Relaxed point defects in Mg3HgSe4 (P-43m)

Each is one defect in a periodic cell, named by the atoms that it adds and removes. Nearby atoms may have rearranged, and its site needn't be the most stable one. Unless it was free, the lattice is the bulk crystal's, which may come from another functional.

One Hg vacancy (Hg7Mg24Se32, net moment 2 μB), relaxed in r2SCAN+rVV10:
63
Lattice="11.9589 0 0 0 11.9589 0 11.9589 11.9589 11.9589" pbc="T T T"
Hg 5.979 0 0
Mg 9.005 2.954 0.003
Hg 0 5.979 0
Hg 5.979 5.979 0
Mg 2.954 9.005 0.003
Se 1.481 1.481 1.481
Se 7.514 1.543 1.543
Se 4.43 4.43 1.531
Se 10.416 4.445 1.543
Se 1.543 7.514 1.543
Se 7.529 7.529 1.531
Se 4.445 10.416 1.543
Se 10.478 10.478 1.481
Mg 5.977 2.987 2.987
Mg 11.956 2.954 2.954
Mg 2.987 5.977 2.987
Mg 8.972 5.982 2.987
Mg 5.982 8.972 2.987
Mg 11.962 9.005 2.954
Mg 2.954 11.956 2.954
Mg 9.005 11.962 2.954
Se 7.518 4.441 4.441
Se 13.489 4.43 4.43
Se 4.441 7.518 4.441
Se 10.428 7.529 4.43
Se 7.529 10.428 4.43
Se 13.502 10.416 4.445
Se 4.43 13.489 4.43
Se 10.416 13.502 4.445
Hg 5.979 5.979 5.979
Hg 11.959 5.979 5.979
Mg 8.972 8.972 5.977
Mg 14.946 8.972 5.982
Hg 5.979 11.959 5.979
Hg 11.959 11.959 5.979
Mg 8.972 14.946 5.982
Mg 14.946 14.946 5.977
Se 7.518 7.518 7.518
Se 13.489 7.529 7.529
Se 10.416 10.416 7.514
Se 16.388 10.428 7.529
Se 7.529 13.489 7.529
Se 13.502 13.502 7.514
Se 10.428 16.388 7.529
Se 16.4 16.4 7.518
Mg 11.956 9.005 9.005
Mg 17.936 8.972 8.972
Mg 9.005 11.956 9.005
Mg 14.913 11.962 9.005
Mg 11.962 14.913 9.005
Mg 17.941 14.946 8.972
Mg 8.972 17.936 8.972
Mg 14.946 17.941 8.972
Se 19.472 10.416 10.416
Se 16.404 13.502 10.416
Se 13.502 16.404 10.416
Se 19.488 16.388 10.428
Se 10.416 19.472 10.416
Se 16.388 19.488 10.428
Se 13.44 10.478 10.478
Se 10.478 13.44 10.478
Mg 14.913 14.913 11.956
Mg 20.964 20.964 11.956
